Relaxed structures from a DFT study of an adlayer of SiH3 on Si-terminated HfSi(210) (axes b < c < a)

They can include metastable forms and reference structures, such as a clean host or a free molecule. Learned potentials proposed many of the starting structures, and made any amorphous part.

A slab (H21Hf24Si31), relaxed in rev-vdW-DF2 with the first 20 atoms held:
76
Lattice="11.48 0 0 -4.7718 9.3161 0 0 0 22.5" pbc="T T F"
Si 0.788 1.233 6
Si 4.815 4.577 6
Si -1.598 5.891 6
Si 2.429 9.235 6
Hf 9.566 1.217 6.156
Hf 3.223 2.393 6.156
Hf 7.18 5.875 6.156
Hf 0.837 7.051 6.156
Hf 6.514 2.595 6.669
Hf 0.172 3.771 6.669
Hf 4.129 7.253 6.669
Hf -2.214 8.428 6.669
Si 4.923 0.411 6.825
Si 8.95 3.754 6.825
Si 2.537 5.069 6.825
Si 6.564 8.412 6.825
Si 2.329 3.303 8.543
Si 7.395 4.618 8.543
Si -0.057 7.961 8.543
Si 5.009 9.276 8.543
Hf 4.682 4.608 8.749
Hf 2.295 9.289 8.723
Hf 0.741 1.1 8.751
Hf -1.648 5.76 8.754
Hf 9.187 2.486 9.202
Hf 1.634 5.985 9.205
Hf 6.8 7.139 9.204
Hf 4.047 1.334 9.267
Si 4.076 7.173 9.335
Si 6.472 2.52 9.385
Si 0.077 3.764 9.371
Si -2.304 8.417 9.365
Si 2.566 7.977 11.109
Si -0.157 2.104 11.229
Si 4.968 3.352 11.226
Hf 2.245 3.38 11.271
Hf 7.38 4.541 11.323
Si -2.533 6.732 11.253
Hf -0.148 7.971 11.256
Hf 4.985 9.169 11.257
Hf 1.545 0.09 11.687
Hf -0.777 4.75 11.729
Hf 4.362 5.916 11.693
Hf 6.75 1.228 11.777
Si 9.068 2.505 11.901
Si 6.696 7.217 11.925
Si 3.95 1.283 12.049
Si 1.628 5.982 11.967
H 2.392 3.324 13.316
H -0.213 7.916 13.338
H 2.061 9.268 13.308
H 1.155 0.47 13.595
H 6.487 2.21 13.607
H 4.581 5.484 13.636
Si 3.64 9.015 13.635
Si 11.007 0.253 13.692
H -1.115 4.733 13.685
Si -1.685 8.408 13.672
Si 1.073 4.066 13.777
Si 8.725 4.46 13.805
Si 6.176 5.226 13.802
Si 5.14 1.584 14.139
H 3.327 7.646 14.188
H -0.791 1.55 14.363
H -2.218 7.233 14.419
H 8.757 3.197 14.614
H 6.484 6.436 14.622
H 0.478 3.023 14.669
H 1.62 5.109 14.704
H 3.42 0.083 14.767
H 8.518 0.596 14.843
H 4.38 2.687 14.789
H 5.986 4.155 14.846
H 6.314 8.555 14.801
H 8.609 5.508 14.882
H 5.604 0.612 15.163

A slab (H24Hf24Si32), relaxed in rev-vdW-DF2 with the first 20 atoms held:
80
Lattice="11.48 0 0 -4.7718 9.3161 0 0 0 22.5" pbc="T T F"
Si 0.788 1.233 6
Si 4.815 4.577 6
Si -1.598 5.891 6
Si 2.429 9.235 6
Hf 9.566 1.217 6.156
Hf 3.223 2.393 6.156
Hf 7.18 5.875 6.156
Hf 0.837 7.051 6.156
Hf 6.514 2.595 6.669
Hf 0.172 3.771 6.669
Hf 4.129 7.253 6.669
Hf -2.214 8.428 6.669
Si 4.923 0.411 6.825
Si 8.95 3.754 6.825
Si 2.537 5.069 6.825
Si 6.564 8.412 6.825
Si 2.329 3.303 8.543
Si 7.395 4.618 8.543
Si -0.057 7.961 8.543
Si 5.009 9.276 8.543
Hf 0.735 1.108 8.748
Hf 4.687 4.611 8.739
Hf 2.303 9.265 8.741
Hf -1.656 5.768 8.755
Hf 9.178 2.483 9.189
Hf 1.635 5.977 9.249
Hf 6.804 7.142 9.197
Hf 4.038 1.333 9.269
Si 0.076 3.774 9.337
Si 6.47 2.507 9.382
Si 4.074 7.158 9.352
Si -2.31 8.441 9.4
Si -0.183 2.135 11.174
Hf 2.257 3.319 11.22
Si 4.984 3.335 11.192
Si 2.586 7.917 11.167
Hf -0.147 7.976 11.218
Hf 7.397 4.544 11.332
Si -2.514 6.732 11.257
Hf 5 9.173 11.274
Hf -0.837 4.716 11.676
Hf 4.431 5.882 11.687
Hf 1.546 0.126 11.826
Hf 6.773 1.186 11.762
Si 9.059 2.497 11.877
Si 6.71 7.214 11.884
Si 4.015 1.202 12.068
Si 1.635 5.838 12.148
H 2.428 3.46 13.209
H 0.002 7.883 13.178
H 2.042 9.274 13.334
H 6.577 2.241 13.535
H -3.046 8.685 13.591
Si 10.957 0.276 13.732
Si 1.524 2.231 13.716
H -1.152 4.666 13.666
H 4.717 5.594 13.673
Si -1.497 8.19 13.691
Si 3.654 9.139 13.682
Si 8.77 4.369 13.84
Si 6.299 5.348 13.824
Si 5.136 1.877 14.043
H 3.482 7.752 14.224
H 0.441 3.072 14.299
H -1.849 6.876 14.286
H 4.544 3.177 14.435
H 10.553 1.517 14.469
Si 1.559 6.03 14.549
H 6.695 6.611 14.518
H 8.743 3.076 14.596
H 6.403 8.597 14.838
H -1.099 9.044 14.848
H 8.401 0.722 14.888
H 2.405 1.853 14.88
H 6.176 4.38 14.977
H 8.636 5.376 14.958
H 1.283 7.421 15.013
H 0.441 5.18 15.053
H 5.382 1.014 15.229
H 2.823 5.523 15.168

A slab (H24Hf24Si32), relaxed in rev-vdW-DF2 with the first 20 atoms held:
80
Lattice="11.48 0 0 -4.7718 9.3161 0 0 0 22.5" pbc="T T F"
Si 0.788 1.233 6
Si 4.815 4.577 6
Si -1.598 5.891 6
Si 2.429 9.235 6
Hf 9.566 1.217 6.156
Hf 3.223 2.393 6.156
Hf 7.18 5.875 6.156
Hf 0.837 7.051 6.156
Hf 6.514 2.595 6.669
Hf 0.172 3.771 6.669
Hf 4.129 7.253 6.669
Hf -2.214 8.428 6.669
Si 4.923 0.411 6.825
Si 8.95 3.754 6.825
Si 2.537 5.069 6.825
Si 6.564 8.412 6.825
Si 2.329 3.303 8.543
Si 7.395 4.618 8.543
Si -0.057 7.961 8.543
Si 5.009 9.276 8.543
Hf 4.683 4.608 8.73
Hf 2.297 9.267 8.73
Hf 0.743 1.104 8.751
Hf -1.643 5.762 8.751
Hf 4.042 1.329 9.245
Hf 9.194 2.483 9.207
Hf 1.657 5.988 9.246
Hf 6.808 7.141 9.207
Si 6.478 2.507 9.369
Si 0.084 3.757 9.361
Si 4.092 7.165 9.369
Si -2.302 8.415 9.361
Si -0.159 2.088 11.236
Hf 2.23 3.326 11.238
Si 4.958 3.343 11.159
Si -2.545 6.746 11.236
Hf -0.156 7.984 11.238
Si 2.572 8.001 11.159
Hf 7.384 4.531 11.286
Hf 4.998 9.189 11.287
Hf 1.556 0.085 11.686
Hf -0.831 4.743 11.684
Hf 6.722 1.251 11.796
Hf 4.336 5.91 11.795
Si 9.073 2.524 11.91
Si 6.687 7.182 11.911
Si 3.945 1.292 11.99
Si 1.558 5.95 11.99
H 2.244 3.28 13.302
H -0.139 7.939 13.301
H 7.009 0.146 13.426
H 4.622 4.804 13.426
H 6.369 2.3 13.529
H 3.981 6.958 13.53
H 1.264 0.295 13.632
Si 0.787 3.812 13.642
H -1.123 4.955 13.63
Si -1.596 8.471 13.643
Si 8.727 4.646 13.74
Si 6.342 9.302 13.741
Si 8.583 0.341 13.798
Si 6.195 4.998 13.798
Si 5.092 1.574 14.132
Si 2.704 6.234 14.132
H 0.29 2.725 14.531
H -2.091 7.385 14.536
H 8.537 1.574 14.639
H 6.15 6.231 14.639
H 3.594 0.217 14.662
H 10.873 1.129 14.692
H 4.215 2.619 14.732
H 8.833 3.488 14.683
H 1.203 4.873 14.663
H 8.486 5.792 14.689
H 1.828 7.278 14.735
H 6.447 8.142 14.682
H 6.097 3.918 14.851
H 3.711 8.577 14.851
H 5.705 0.758 15.219
H 3.315 5.412 15.216

A slab (H24Hf24Si32), relaxed in rev-vdW-DF2 with the first 20 atoms held:
80
Lattice="11.48 0 0 -4.7718 9.3161 0 0 0 22.5" pbc="T T F"
Si 0.788 1.233 6
Si 4.815 4.577 6
Si -1.598 5.891 6
Si 2.429 9.235 6
Hf 9.566 1.217 6.156
Hf 3.223 2.393 6.156
Hf 7.18 5.875 6.156
Hf 0.837 7.051 6.156
Hf 6.514 2.595 6.669
Hf 0.172 3.771 6.669
Hf 4.129 7.253 6.669
Hf -2.214 8.428 6.669
Si 4.923 0.411 6.825
Si 8.95 3.754 6.825
Si 2.537 5.069 6.825
Si 6.564 8.412 6.825
Si 2.329 3.303 8.543
Si 7.395 4.618 8.543
Si -0.057 7.961 8.543
Si 5.009 9.276 8.543
Hf 0.743 1.101 8.746
Hf 2.297 9.275 8.728
Hf 4.68 4.609 8.75
Hf -1.646 5.755 8.755
Hf 4.049 1.331 9.248
Hf 9.193 2.487 9.204
Hf 6.807 7.14 9.206
Hf 1.638 5.984 9.277
Si 4.077 7.167 9.35
Si 6.478 2.515 9.373
Si 0.082 3.771 9.377
Si -2.297 8.414 9.354
Si 2.576 7.975 11.139
Si -0.159 2.094 11.216
Si 4.976 3.345 11.206
Hf 2.252 3.368 11.238
Si -2.528 6.724 11.245
Hf -0.159 7.981 11.227
Hf 5.003 9.171 11.233
Hf 7.392 4.532 11.329
Hf 1.542 0.085 11.659
Hf -0.784 4.727 11.738
Hf 4.405 5.899 11.693
Hf 6.76 1.237 11.762
Si 9.079 2.498 11.908
Si 6.705 7.208 11.918
Si 3.959 1.257 12.003
Si 1.667 6.004 12.267
H 2.329 2.951 13.189
H 6.865 -0.001 13.303
H -0.27 7.93 13.264
H 1.161 0.395 13.582
H 6.457 2.258 13.556
H 4.598 5.467 13.642
Si -1.735 8.391 13.641
Si 3.689 9.132 13.611
Si 11.021 0.116 13.683
Si 1.027 3.692 13.69
H -1.09 4.661 13.696
Si 8.746 4.441 13.82
Si 6.196 5.198 13.807
Si 5.087 1.683 14.075
H 3.524 7.734 14.135
H -2.251 7.188 14.355
H 10.687 1.347 14.458
H 0.345 2.629 14.464
H 4.302 2.81 14.647
H 8.757 3.168 14.615
H 6.521 6.398 14.632
Si 1.429 6.661 14.638
H 6.347 8.363 14.733
H 3.395 0.03 14.756
H 8.507 0.685 14.838
H 1.744 4.439 14.768
H 1.287 8.134 14.807
H 6.002 4.131 14.856
H 8.658 5.482 14.906
H 0.134 6.092 15.132
H 5.504 0.752 15.155
H 2.556 6.217 15.512

A slab (H24Hf24Si32), relaxed in rev-vdW-DF2 with the first 20 atoms held:
80
Lattice="11.48 0 0 -4.7718 9.3161 0 0 0 22.5" pbc="T T F"
Si 0.788 1.233 6
Si 4.815 4.577 6
Si -1.598 5.891 6
Si 2.429 9.235 6
Hf 9.566 1.217 6.156
Hf 3.223 2.393 6.156
Hf 7.18 5.875 6.156
Hf 0.837 7.051 6.156
Hf 6.514 2.595 6.669
Hf 0.172 3.771 6.669
Hf 4.129 7.253 6.669
Hf -2.214 8.428 6.669
Si 4.923 0.411 6.825
Si 8.95 3.754 6.825
Si 2.537 5.069 6.825
Si 6.564 8.412 6.825
Si 2.329 3.303 8.543
Si 7.395 4.618 8.543
Si -0.057 7.961 8.543
Si 5.009 9.276 8.543
Hf 0.734 1.107 8.75
Hf 4.685 4.613 8.743
Hf 2.302 9.265 8.748
Hf -1.646 5.75 8.755
Hf 4.026 1.325 9.25
Hf 9.196 2.487 9.223
Hf 6.794 7.137 9.208
Si 6.459 2.509 9.341
Hf 1.647 6.003 9.31
Si -2.31 8.419 9.335
Si 0.091 3.761 9.359
Si 4.093 7.169 9.419
Hf 2.235 3.328 11.193
Si 4.961 3.287 11.182
Si -2.532 6.768 11.23
Hf -0.158 8.014 11.194
Si 2.614 8.028 11.233
Si -0.14 2.084 11.255
Hf 7.407 4.506 11.262
Hf 5.023 9.207 11.338
Hf 1.558 0.075 11.649
Hf 6.819 1.266 11.664
Hf -0.787 4.743 11.698
Hf 4.35 5.849 11.902
Si 6.688 7.165 11.894
Si 9.11 2.57 11.961
Si 1.634 5.997 12.094
Si 4.031 1.219 12.152
H -0.694 8.033 13.143
H 2.241 3.067 13.167
H 4.436 4.574 13.384
H 1.319 0.059 13.634
H 7.019 0.908 13.609
Si 0.87 3.72 13.597
Si 6.181 4.488 13.649
H -1.12 5.01 13.602
Si 8.714 5.003 13.7
H 4.334 6.751 13.745
Si 8.568 0.498 13.796
Si 0.54 7.339 13.833
Si 6.429 9.147 13.811
H 5.904 3.164 14.297
H -2.905 6.367 14.319
Si 3.226 5.765 14.396
H 1.246 8.453 14.509
Si 4.006 1.312 14.563
H 0.395 2.7 14.581
H 1.701 4.668 14.572
H 8.926 1.655 14.677
H 6.427 7.909 14.658
H -0.36 0.938 14.829
H 8.756 4.025 14.847
H 6.283 5.437 14.815
H 3.492 8.7 14.767
H -0.129 6.506 14.87
H 3.245 0.098 15.001
H 3.289 2.523 15.065
H 2.385 6.771 15.122
H 5.342 1.26 15.224
H 3.928 5.036 15.499

A slab (H27Hf24Si33), relaxed in rev-vdW-DF2 with the first 20 atoms held:
84
Lattice="11.48 0 0 -4.7718 9.3161 0 0 0 22.5" pbc="T T F"
Si 0.788 1.233 6
Si 4.815 4.577 6
Si -1.598 5.891 6
Si 2.429 9.235 6
Hf 9.566 1.217 6.156
Hf 3.223 2.393 6.156
Hf 7.18 5.875 6.156
Hf 0.837 7.051 6.156
Hf 6.514 2.595 6.669
Hf 0.172 3.771 6.669
Hf 4.129 7.253 6.669
Hf -2.214 8.428 6.669
Si 4.923 0.411 6.825
Si 8.95 3.754 6.825
Si 2.537 5.069 6.825
Si 6.564 8.412 6.825
Si 2.329 3.303 8.543
Si 7.395 4.618 8.543
Si -0.057 7.961 8.543
Si 5.009 9.276 8.543
Hf 0.756 1.108 8.738
Hf 4.681 4.621 8.765
Hf -1.64 5.761 8.759
Hf 2.296 9.265 8.763
Hf 4.032 1.334 9.243
Hf 1.634 6 9.226
Hf 9.184 2.473 9.254
Hf 6.792 7.149 9.27
Si 6.462 2.51 9.387
Si 0.075 3.776 9.388
Si 4.064 7.192 9.378
Si -2.3 8.422 9.379
Si -0.111 2.077 11.171
Hf 2.249 3.348 11.249
Si 4.963 3.341 11.198
Hf 7.396 4.523 11.241
Si -2.492 6.699 11.24
Hf -0.139 7.977 11.178
Hf 4.996 9.201 11.159
Si 2.591 8.005 11.31
Hf 1.56 0.033 11.819
Hf 6.751 1.297 11.817
Hf -0.73 4.784 11.821
Hf 4.406 5.906 11.772
Si 1.669 5.889 11.922
Si 4.007 1.236 12.04
Si 9.174 2.585 12.019
Si 6.714 7.148 12.023
H -0.081 8.211 13.091
H 4.991 8.955 13.138
H 7.548 4.687 13.224
H 0.697 0.73 13.421
H -2.317 8.658 13.469
H 6.424 0.189 13.558
Si 1.502 2.207 13.598
H 4.295 5.33 13.636
Si 6.923 3.313 13.745
Si 3.1 4.167 13.695
Si -0.122 6.763 13.735
Si 9.274 0.969 13.777
Si 5.257 1.066 14.153
Si -3.664 8.169 14.229
H 0.288 2.75 14.264
Si 5.082 6.859 14.322
H 4.009 3.272 14.497
H 5.81 3.931 14.5
H 8.142 0.516 14.625
H -3.432 6.754 14.622
H 1.129 6.88 14.551
H 6.069 8.078 14.615
H 10.393 1.27 14.708
H 2.312 4.899 14.743
H -1.206 7.178 14.705
H 2.354 1.739 14.753
H 7.937 3.02 14.814
Si -1.193 4.607 14.788
H -0.365 9.302 14.751
H 3.815 7.429 14.898
H -1.356 3.18 15.189
H -2.453 5.279 15.218
H 5.642 5.919 15.344
H 5.709 1.828 15.37
H -3.559 9.018 15.461
H -0.115 5.093 15.723

A slab (H27Hf24Si33), relaxed in rev-vdW-DF2 with the first 20 atoms held:
84
Lattice="11.48 0 0 -4.7718 9.3161 0 0 0 22.5" pbc="T T F"
Si 0.788 1.233 6
Si 4.815 4.577 6
Si -1.598 5.891 6
Si 2.429 9.235 6
Hf 9.566 1.217 6.156
Hf 3.223 2.393 6.156
Hf 7.18 5.875 6.156
Hf 0.837 7.051 6.156
Hf 6.514 2.595 6.669
Hf 0.172 3.771 6.669
Hf 4.129 7.253 6.669
Hf -2.214 8.428 6.669
Si 4.923 0.411 6.825
Si 8.95 3.754 6.825
Si 2.537 5.069 6.825
Si 6.564 8.412 6.825
Si 2.329 3.303 8.543
Si 7.395 4.618 8.543
Si -0.057 7.961 8.543
Si 5.009 9.276 8.543
Hf -1.655 5.769 8.732
Hf 2.308 9.293 8.731
Hf 0.734 1.102 8.751
Hf 4.677 4.622 8.767
Hf 9.165 2.5 9.21
Hf 1.632 6.003 9.21
Hf 4.018 1.328 9.274
Si 6.428 2.538 9.331
Hf 6.81 7.158 9.307
Si 0.052 3.797 9.393
Si 4.079 7.169 9.383
Si -2.306 8.436 9.378
Si -0.186 2.061 11.154
Hf 7.332 4.528 11.198
Si -2.472 6.692 11.192
Hf -0.122 8.037 11.17
Si 2.567 8.001 11.158
Hf 2.213 3.331 11.269
Si 4.933 3.303 11.267
Hf 4.914 9.201 11.299
Hf 6.782 1.244 11.592
Hf 1.56 0.058 11.784
Hf 4.434 5.883 11.764
Hf -0.721 4.67 11.9
Si 1.718 5.9 11.909
Si 9.048 2.602 11.962
Si 4.031 1.207 12.205
Si 6.661 7.218 12.151
H 7.696 4.205 13.053
H 2.558 3.49 13.221
H -0.242 8.128 13.212
H -2.345 8.619 13.446
H 0.919 0.743 13.528
H 3.459 6.375 13.509
Si 10.832 0.375 13.638
H 6.872 0.943 13.553
Si 0.409 6.759 13.593
Si 3.376 9.305 13.639
H -0.733 5.736 13.674
Si 1.077 3.618 13.837
Si 6.272 4.642 13.76
Si -3.303 7.5 13.99
H -2.326 6.411 14.066
H 2.673 8.088 14.178
H 10.597 1.697 14.295
H 6.051 3.3 14.394
Si -1.666 3.559 14.502
Si 4.083 1.376 14.607
Si 4.429 5.899 14.62
H 1.145 2.412 14.707
H 8.637 2.671 14.757
H 1.421 4.729 14.793
H -2.281 4.898 14.767
H 7.057 5.462 14.784
H 6.093 8.798 14.832
H 8.635 0.605 14.924
H 0.737 6.949 15.032
H 3.83 2.757 15.105
H 3.013 0.498 15.179
H 5.376 0.882 15.175
H 4.923 7.099 15.347
H -3.619 7.917 15.384
H 3.546 5.097 15.514
H -0.748 3.407 15.691

A slab (H27Hf24Si33), relaxed in rev-vdW-DF2 with the first 20 atoms held:
84
Lattice="11.48 0 0 -4.7718 9.3161 0 0 0 22.5" pbc="T T F"
Si 0.788 1.233 6
Si 4.815 4.577 6
Si -1.598 5.891 6
Si 2.429 9.235 6
Hf 9.566 1.217 6.156
Hf 3.223 2.393 6.156
Hf 7.18 5.875 6.156
Hf 0.837 7.051 6.156
Hf 6.514 2.595 6.669
Hf 0.172 3.771 6.669
Hf 4.129 7.253 6.669
Hf -2.214 8.428 6.669
Si 4.923 0.411 6.825
Si 8.95 3.754 6.825
Si 2.537 5.069 6.825
Si 6.564 8.412 6.825
Si 2.329 3.303 8.543
Si 7.395 4.618 8.543
Si -0.057 7.961 8.543
Si 5.009 9.276 8.543
Hf 0.739 1.11 8.748
Hf 4.686 4.622 8.741
Hf -1.646 5.754 8.742
Hf 2.308 9.273 8.746
Hf 4.012 1.323 9.242
Hf 9.179 2.494 9.199
Si 6.438 2.514 9.322
Hf 1.652 6.006 9.301
Hf 6.81 7.149 9.33
Si 0.085 3.788 9.351
Si 4.103 7.172 9.425
Si -2.305 8.436 9.371
Si -0.173 2.111 11.132
Si 4.923 3.276 11.149
Hf 2.218 3.324 11.204
Hf 7.363 4.478 11.199
Si -2.498 6.733 11.181
Hf -0.121 8.009 11.189
Si 2.617 8.024 11.206
Hf 4.999 9.204 11.312
Hf 6.777 1.257 11.637
Hf 1.537 0.09 11.76
Hf -0.778 4.711 11.763
Si 9.07 2.536 11.883
Hf 4.357 5.843 11.901
Si 1.658 5.989 12.074
Si 4.026 1.219 12.187
Si 6.717 7.151 12.176
H -0.513 8.075 13.15
H 2.262 3.081 13.193
H 4.215 4.537 13.372
H 6.874 0.746 13.542
H 1.032 1.004 13.459
Si 6.069 4.307 13.538
H -2.593 8.8 13.492
Si 8.612 4.41 13.63
Si 8.404 0.297 13.716
Si 10.953 0.625 13.669
Si 0.962 3.825 13.671
H -1.317 4.905 13.67
H 4.456 6.714 13.714
Si 0.658 7.317 13.858
H 5.699 2.945 14.039
Si -3.174 7.394 14.01
H -0.816 2.019 14.098
H -1.765 6.984 14.16
Si 3.34 5.754 14.432
H 2.005 4.742 14.536
H 8.177 5.656 14.496
Si 4.065 1.361 14.614
H 1.229 8.444 14.63
H 3.391 8.408 14.556
H 8.676 3.402 14.739
H 8.701 1.333 14.762
H 6.192 5.108 14.808
H 0.04 6.383 14.842
H 0.716 3.038 14.925
H 6.264 9.151 14.942
H 3.251 0.21 15.133
H 3.41 2.615 15.095
H 2.448 6.775 15.079
H 5.397 1.248 15.278
H -3.736 7.766 15.34
H 4.106 5.185 15.585

A slab (H27Hf24Si33), relaxed in rev-vdW-DF2 with the first 20 atoms held:
84
Lattice="11.48 0 0 -4.7718 9.3161 0 0 0 22.5" pbc="T T F"
Si 0.788 1.233 6
Si 4.815 4.577 6
Si -1.598 5.891 6
Si 2.429 9.235 6
Hf 9.566 1.217 6.156
Hf 3.223 2.393 6.156
Hf 7.18 5.875 6.156
Hf 0.837 7.051 6.156
Hf 6.514 2.595 6.669
Hf 0.172 3.771 6.669
Hf 4.129 7.253 6.669
Hf -2.214 8.428 6.669
Si 4.923 0.411 6.825
Si 8.95 3.754 6.825
Si 2.537 5.069 6.825
Si 6.564 8.412 6.825
Si 2.329 3.303 8.543
Si 7.395 4.618 8.543
Si -0.057 7.961 8.543
Si 5.009 9.276 8.543
Hf 0.755 1.108 8.738
Hf 4.681 4.622 8.765
Hf -1.64 5.761 8.759
Hf 2.296 9.265 8.763
Hf 4.032 1.334 9.243
Hf 1.634 6.001 9.226
Hf 9.184 2.473 9.254
Hf 6.792 7.149 9.269
Si 6.463 2.51 9.387
Si 0.075 3.776 9.388
Si 4.064 7.193 9.378
Si -2.3 8.422 9.378
Si -0.111 2.077 11.172
Hf 2.25 3.348 11.249
Si 4.963 3.341 11.199
Hf 7.397 4.522 11.241
Si -2.491 6.699 11.239
Hf -0.138 7.978 11.178
Hf 4.996 9.201 11.16
Si 2.592 8.006 11.309
Hf 1.562 0.033 11.818
Hf 6.752 1.297 11.818
Hf -0.728 4.785 11.82
Hf 4.405 5.907 11.772
Si 1.669 5.889 11.922
Si 4.008 1.237 12.04
Si 9.175 2.585 12.019
Si 6.715 7.148 12.023
H -0.078 8.212 13.091
H 4.994 8.952 13.139
H 7.549 4.69 13.223
H 0.7 0.731 13.42
H -2.317 8.654 13.467
H 6.428 0.19 13.56
Si 1.505 2.206 13.598
H 4.291 5.334 13.636
Si 6.925 3.316 13.745
Si 3.101 4.167 13.693
Si -0.121 6.765 13.735
Si 9.281 0.968 13.777
Si 5.26 1.068 14.154
Si -3.665 8.169 14.23
H 0.291 2.749 14.266
Si 5.081 6.859 14.324
H 4.011 3.269 14.49
H 5.812 3.934 14.501
H 8.148 0.519 14.626
H -3.431 6.755 14.625
H 1.13 6.882 14.552
H 6.07 8.079 14.619
H 10.4 1.271 14.707
H 2.312 4.895 14.744
H -1.204 7.181 14.705
H 2.357 1.739 14.752
H 7.938 3.025 14.815
Si -1.184 4.601 14.783
H -0.364 9.304 14.751
H 3.813 7.427 14.903
H -1.353 3.178 15.192
H -2.442 5.278 15.213
H 5.638 5.916 15.346
H 5.711 1.829 15.371
H -3.558 9.02 15.46
H -0.105 5.087 15.718

A slab (H30Hf24Si34), relaxed in rev-vdW-DF2 with the first 20 atoms held:
88
Lattice="11.48 0 0 -4.7718 9.3161 0 0 0 22.5" pbc="T T F"
Si 0.788 1.233 6
Si 4.815 4.577 6
Si -1.598 5.891 6
Si 2.429 9.235 6
Hf 9.566 1.217 6.156
Hf 3.223 2.393 6.156
Hf 7.18 5.875 6.156
Hf 0.837 7.051 6.156
Hf 6.514 2.595 6.669
Hf 0.172 3.771 6.669
Hf 4.129 7.253 6.669
Hf -2.214 8.428 6.669
Si 4.923 0.411 6.825
Si 8.95 3.754 6.825
Si 2.537 5.069 6.825
Si 6.564 8.412 6.825
Si 2.329 3.303 8.543
Si 7.395 4.618 8.543
Si -0.057 7.961 8.543
Si 5.009 9.276 8.543
Hf 0.76 1.104 8.717
Hf 4.693 4.604 8.755
Hf -1.649 5.768 8.761
Hf 2.303 9.27 8.758
Hf 1.624 5.977 9.192
Hf 4.039 1.337 9.255
Hf 9.168 2.475 9.265
Hf 6.787 7.151 9.271
Si 6.471 2.508 9.401
Si 0.062 3.769 9.352
Si 4.092 7.159 9.392
Si -2.312 8.433 9.368
Si -0.13 2.098 11.1
Si 2.496 7.926 11.087
Hf 2.264 3.359 11.225
Si 4.969 3.377 11.21
Hf 7.419 4.519 11.208
Si -2.524 6.712 11.235
Hf -0.174 7.975 11.194
Hf 4.896 9.201 11.302
Hf 1.566 0.085 11.777
Hf 6.751 1.218 11.818
Hf -0.775 4.778 11.752
Si 1.618 5.858 11.882
Hf 4.388 5.993 11.963
Si 6.708 7.213 12.027
Si 4.006 1.282 12.069
Si 9.172 2.576 12.073
H -0.036 8.147 13.135
H 7.378 4.693 13.174
H 5.196 9.292 13.294
H 0.695 0.782 13.368
H -2.264 8.726 13.403
Si 1.456 2.255 13.543
H 4.276 7.145 13.521
Si 6.829 3.276 13.638
Si 3.189 8.369 13.553
H 6.458 0.38 13.692
Si 2.962 4.258 13.729
H 4.363 5.153 13.703
Si -0.277 6.675 13.683
H 2.024 7.533 13.895
H 0.203 2.933 14.01
Si 9.734 1.398 14.064
Si 5.086 1.074 14.182
H 5.526 3.739 14.157
Si -3.572 8.155 14.151
H -3.263 6.756 14.507
H 3.772 3.376 14.648
Si 5.514 6.364 14.612
H 0.862 6.582 14.637
Si -1.314 4.515 14.68
H 2.126 5.037 14.698
H -1.355 7.099 14.655
H 8.483 1.3 14.844
H 2.138 1.826 14.819
H 6.093 7.8 14.784
H -0.359 9.199 14.794
H 7.642 3.183 14.886
H 3.73 8.594 14.942
H 10.864 1.099 15.003
H 9.857 3.05 15.01
H 6.612 5.491 15.116
H -2.567 5.145 15.199
H 5.436 1.93 15.357
H -3.561 8.987 15.394
H -0.253 4.767 15.718
H 4.449 6.323 15.67

A slab (H30Hf24Si34), relaxed in rev-vdW-DF2 with the first 20 atoms held:
88
Lattice="11.48 0 0 -4.7718 9.3161 0 0 0 22.5" pbc="T T F"
Si 0.788 1.233 6
Si 4.815 4.577 6
Si -1.598 5.891 6
Si 2.429 9.235 6
Hf 9.566 1.217 6.156
Hf 3.223 2.393 6.156
Hf 7.18 5.875 6.156
Hf 0.837 7.051 6.156
Hf 6.514 2.595 6.669
Hf 0.172 3.771 6.669
Hf 4.129 7.253 6.669
Hf -2.214 8.428 6.669
Si 4.923 0.411 6.825
Si 8.95 3.754 6.825
Si 2.537 5.069 6.825
Si 6.564 8.412 6.825
Si 2.329 3.303 8.543
Si 7.395 4.618 8.543
Si -0.057 7.961 8.543
Si 5.009 9.276 8.543
Hf 4.698 4.585 8.749
Hf 2.311 9.273 8.717
Hf 0.745 1.106 8.756
Hf -1.64 5.772 8.761
Hf 1.625 5.97 9.171
Hf 6.807 7.147 9.213
Hf 4.038 1.342 9.267
Hf 9.166 2.492 9.254
Si 6.465 2.493 9.408
Si 0.066 3.775 9.371
Si 4.119 7.122 9.392
Si -2.306 8.446 9.405
Si 2.543 7.899 10.999
Si -0.125 2.142 11.162
Hf 2.283 3.338 11.234
Hf 7.433 4.544 11.197
Si -2.506 6.746 11.25
Hf -0.138 7.946 11.214
Si 4.982 3.403 11.284
Hf 5.014 9.181 11.328
Hf 6.845 1.169 11.8
Hf -0.773 4.771 11.81
Hf 1.55 0.103 11.852
Si 1.665 5.814 11.882
Si 6.729 7.135 11.95
Si 9.141 2.559 11.999
Hf 4.337 6.013 11.973
Si 4.041 1.194 12.091
H -0.079 8.178 13.132
H 1.865 8.904 13.108
H 7.535 4.846 13.183
H 2.501 3.521 13.251
H 5.188 8.936 13.322
Si 3.415 8.681 13.454
H 3.309 7.111 13.554
Si 1.741 2.191 13.719
Si 7.23 3.377 13.654
Si 0.011 6.692 13.744
H -2.549 8.719 13.685
Si -0.343 0.725 13.796
H 6.467 1.409 13.93
H -2.689 6.329 14.009
H 10.172 1.83 14.06
H 5.831 3.559 14.124
Si 4.907 1.264 14.269
H 1.344 6.79 14.429
H 0.677 2.887 14.516
Si -3.157 7.602 14.584
Si 4.945 5.845 14.749
H 6.854 7.546 14.651
H 2.627 1.667 14.817
H 8.086 3.171 14.859
H -0.868 7.168 14.881
H 3.553 9.132 14.882
H 0.031 9.254 14.943
Si -0.88 4.598 14.998
H 11.322 0.183 15.186
H -1.179 3.15 15.19
H 6.295 5.377 15.246
H 4.766 2.35 15.273
H 4.94 7.253 15.314
H -2.013 5.294 15.682
H 0.347 4.893 15.805
H -2.65 8.004 15.932
H 2.765 3.71 16.026
Si 3.459 4.988 16.375
H 2.396 6.006 16.646
H 4.205 4.749 17.651
